Relaxed surfaces of Sc3Te2K3Se4 (P-3m1)

Miller indices refer to the conventional cell with roughly a = 4.0 Å, c = 23.4 Å. A slab's termination, or an adsorbate's site, needn't be the most stable one. Unless it was free, the lattice is the bulk crystal's, which may come from another functional.

A (01-14) slab (12 K, 12 Sc, 16 Se and 8 Te atoms), relaxed in r2SCAN+rVV10 with the first 24 atoms held:
48
Lattice="4.0724 0 0 0 27.0838 0 0 0 25.2573" pbc="T T F"
Se 2.036 7.316 10.791
K 0 4.788 10.956
Sc 0 9.164 11.04
Se 2.036 16.072 10.957
Te 2.036 25.024 11.003
Sc 0 0 11.123
K 0 13.542 11.123
Te 2.036 2.06 11.243
Sc 0 17.919 11.207
Se 2.036 11.012 11.29
K 0 22.296 11.29
Se 2.036 19.768 11.456
Se 0 9.153 13.801
K 2.036 6.625 13.967
Se 0 17.909 13.968
Te 0 26.861 14.014
Sc 2.036 1.837 14.134
Sc 2.036 11.001 14.051
K 2.036 15.379 14.134
Sc 2.036 19.757 14.217
Te 0 3.897 14.254
Se 0 12.849 14.3
K 2.036 24.133 14.301
Se 0 21.605 14.467
K 2.036 2.927 7.694
Te 0 23.141 7.689
Se 0 5.606 7.758
K 2.036 11.753 7.924
Se 0 14.371 7.913
K 2.036 20.395 8.005
Te 0 0.07 8.102
Sc 2.036 7.302 8.232
Sc 2.036 25.059 8.204
Se 0 9.188 8.28
Sc 2.036 16.052 8.399
Se 0 17.925 8.45
Se 2.036 10.996 16.807
Sc 0 12.869 16.858
Se 2.036 19.732 16.977
Sc 0 21.619 17.025
Sc 0 3.862 17.053
Te 2.036 1.767 17.155
K 0 8.525 17.252
Se 2.036 14.55 17.345
K 0 17.168 17.333
Se 2.036 23.315 17.5
Te 2.036 5.78 17.568
K 0 25.994 17.563

A (01-13) slab (24 K, 24 Sc, 32 Se and 16 Te atoms), relaxed in r2SCAN+rVV10 with the first 38 atoms held:
96
Lattice="8.1449 0 0 -2.0362 25.4256 0 0 0 28.3878" pbc="T T F"
Se 0 18.122 12.054
Se 4.072 18.122 12.054
K 2.036 20.652 12.189
K 6.109 20.652 12.189
Te 0 23.394 12.227
Te 4.072 23.394 12.227
Sc 0 0 12.59
Sc 4.072 0 12.59
Te 2.036 2.032 12.954
Te 6.109 2.032 12.954
K 0 4.774 12.991
K 4.072 4.774 12.991
Se 2.036 7.304 13.126
Se 6.109 7.304 13.126
Sc 0 9.11 13.593
Sc 4.072 9.11 13.593
Se 2.036 10.915 14.06
Se 6.109 10.915 14.06
K 0 13.447 14.194
K 4.072 13.447 14.194
Se 2.036 15.978 14.328
Se 6.109 15.978 14.328
Sc 0 17.784 14.795
Sc 4.072 17.784 14.795
Se 2.036 19.589 15.261
Se 6.109 19.589 15.261
K 0 22.119 15.396
K 4.072 22.119 15.396
Te 2.036 24.862 15.434
Te 6.109 24.862 15.434
Sc 2.036 1.468 15.797
Sc 6.109 1.468 15.797
Te 0 3.499 16.161
Te 4.072 3.499 16.161
K 2.036 6.242 16.198
K 6.109 6.242 16.198
Se 0 8.772 16.333
Se 4.072 8.772 16.333
K 0 10.925 7.498
Se 2.021 13.301 7.956
Se 6.124 13.302 7.956
Sc 0 14.84 8.725
Sc 4.072 14.803 8.71
K 0 19.166 8.7
K 4.072 19.172 8.686
Te 2.036 21.925 8.711
Te 6.109 21.926 8.711
Se 2.046 16.706 8.943
Se 6.099 16.706 8.943
K 2.034 3.275 9.537
K 6.111 3.275 9.536
Sc 0 23.762 9.453
Sc 4.072 23.762 9.453
Te 0 0.424 9.602
Te 4.073 0.425 9.602
Se 0 5.916 9.892
Se 4.072 5.902 9.892
Sc 2.05 7.533 10.58
Sc 6.095 7.533 10.58
Se 0 9.41 10.734
Se 4.072 9.375 10.829
K 2.08 11.919 10.89
K 6.065 11.919 10.89
Se 0 14.497 11.294
Se 4.072 14.503 11.286
Sc 2.034 16.358 11.607
Sc 6.111 16.358 11.607
Sc 2.039 10.536 16.78
Sc 6.106 10.536 16.78
Se 0 12.39 17.102
Se 4.072 12.396 17.094
K 1.993 14.974 17.498
K 6.152 14.974 17.498
Se 0 17.518 17.559
Se 4.072 17.483 17.654
Sc 2.023 19.361 17.807
Sc 6.122 19.361 17.807
Se 0 20.992 18.496
Se 4.072 20.977 18.496
Te 2.036 1.043 18.786
Te 6.109 1.044 18.786
Sc 0 3.132 18.935
Sc 4.072 3.131 18.935
K 2.039 23.619 18.851
K 6.106 23.619 18.851
Se 2.027 10.187 19.445
Se 6.118 10.187 19.445
Te 2.037 4.968 19.677
Te 6.108 4.968 19.676
K 0 7.721 19.702
K 4.072 7.727 19.688
Sc 0 12.09 19.678
Sc 4.072 12.053 19.663
Se 2.051 13.592 20.432
Se 6.094 13.592 20.432
K 4.072 15.968 20.89

A (01-11) slab (18 K, 18 Sc, 24 Se and 12 Te atoms), relaxed in r2SCAN+rVV10 with the first 30 atoms held:
72
Lattice="8.1449 0 0 -2.0362 23.3871 0 0 0 26.1163" pbc="T T F"
K 2.036 5.013 11.267
K 6.109 5.013 11.267
K 0 12.491 11.315
K 4.072 12.491 11.315
K 2.036 19.97 11.363
K 6.109 19.97 11.363
Se 0 7.409 12.09
Se 4.072 7.409 12.09
Se 2.036 14.889 12.138
Se 6.109 14.889 12.138
Te 0 22.597 12.152
Te 4.072 22.597 12.152
Sc 2.036 9.017 13.034
Sc 6.109 9.017 13.034
Sc 0 1.064 13.058
Sc 4.072 1.064 13.058
Sc 0 16.497 13.082
Sc 4.072 16.497 13.082
Te 2.036 2.918 13.965
Te 6.109 2.918 13.965
Se 0 10.625 13.978
Se 4.072 10.625 13.978
Se 2.036 18.106 14.026
Se 6.109 18.106 14.026
K 0 5.545 14.753
K 4.072 5.545 14.753
K 2.036 13.023 14.801
K 6.109 13.023 14.801
K 0 20.502 14.85
K 4.072 20.502 14.85
K 0.014 4.851 7.644
K -0.042 19.595 7.699
K 2.005 12.367 7.764
Te 6.098 22.223 8.317
Te 2.052 22.134 8.372
Se 6.129 7.137 8.619
Se 2.015 7.161 8.623
Se 0.02 14.7 8.636
Se 4.055 14.612 8.677
Sc 2.058 0.311 9.567
Sc 6.089 0.316 9.576
Sc -0.018 8.441 9.746
Sc 4.09 8.396 9.725
Sc 2.065 15.933 9.801
Sc 6.082 15.883 9.781
Te 0.001 2.33 10.282
Te 4.073 2.301 10.319
Se 2.045 10.194 10.474
Se 6.098 10.142 10.569
Se 4.085 17.633 10.598
Se -0.01 17.666 10.568
Se 2.048 7.889 15.493
Se 6.1 7.842 15.58
Se 0.009 15.328 15.613
Se 4.061 15.366 15.571
Te 2.035 23.213 15.793
Te 6.107 23.183 15.838
Sc 0.022 9.585 16.315
Sc 4.053 9.632 16.336
Sc 2.061 17.118 16.391
Sc 6.084 17.073 16.37
Sc 2.054 1.81 16.539
Sc 6.086 1.815 16.549
Se 6.13 10.844 17.463
Se 2.019 10.886 17.451
Se -0.021 18.33 17.508
Se 4.093 18.395 17.486
Te 0.01 3.3 17.79
Te 4.054 3.368 17.753
K -0.014 13.159 18.343
K 6.136 5.911 18.429
K 6.139 20.659 18.474

A (11-20) slab (18 K, 18 Sc, 24 Se and 12 Te atoms), relaxed in r2SCAN+rVV10:
72
Lattice="7.0537 0 0 0 23.1196 0 0 0 25.7411" pbc="T T F"
Te 5.709 1.559 7.304
K 1.339 4.229 7.335
K 5.714 18.891 7.335
Te 1.345 21.56 7.304
K 3.527 11.56 7.603
Se 3.824 6.564 7.754
Se 1.007 9.169 7.806
Se 6.046 13.951 7.806
Se 3.229 16.555 7.754
Sc 3.527 0 7.995
Sc 5.943 7.853 8.431
Sc 1.111 15.266 8.431
Sc 0 0 9.406
K 4.813 4.075 9.555
K 2.241 19.045 9.555
Te 2.285 1.761 9.742
Sc 2.413 7.828 9.674
K 0 11.56 9.743
Sc 4.641 15.292 9.674
Te 4.769 21.358 9.742
Se 0.152 6.24 9.963
Se 4.672 9.405 10.017
Se 2.382 13.715 10.017
Se 6.901 16.88 9.963
Te 5.912 1.615 11.716
Te 1.141 21.505 11.716
Se 3.621 6.345 11.796
Se 1.215 9.254 11.816
Se 5.839 13.865 11.816
Se 3.432 16.775 11.796
Sc 3.527 0 11.911
K 1.28 4.086 11.975
K 3.527 11.56 12.027
K 5.773 19.034 11.975
Sc 5.946 7.795 12.052
Sc 1.107 15.325 12.052
Sc 2.419 7.795 13.689
K 0 11.56 13.714
Sc 4.634 15.325 13.689
Sc 0 0 13.83
K 4.807 4.086 13.767
K 2.246 19.034 13.767
Se 0.095 6.345 13.945
Se 4.741 9.254 13.925
Se 2.312 13.865 13.925
Se 6.959 16.775 13.945
Te 2.385 1.615 14.025
Te 4.668 21.505 14.025
Se 1.145 9.405 15.724
Se 5.908 13.715 15.724
Se 3.679 6.24 15.778
Se 3.375 16.88 15.778
Te 5.812 1.761 15.999
K 3.527 11.56 15.998
Te 1.242 21.358 15.999
Sc 5.94 7.828 16.067
Sc 1.114 15.292 16.067
K 1.286 4.075 16.186
K 5.767 19.045 16.186
Sc 3.527 0 16.335
Sc 2.416 7.853 17.31
Sc 4.637 15.266 17.31
Sc 0 0 17.747
Se 4.534 9.169 17.935
Se 2.519 13.951 17.935
Se 0.297 6.564 17.987
Se 6.756 16.555 17.987
K 0 11.56 18.138
Te 2.182 1.559 18.437
K 4.866 4.229 18.406
K 2.187 18.891 18.406
Te 4.871 21.56 18.437
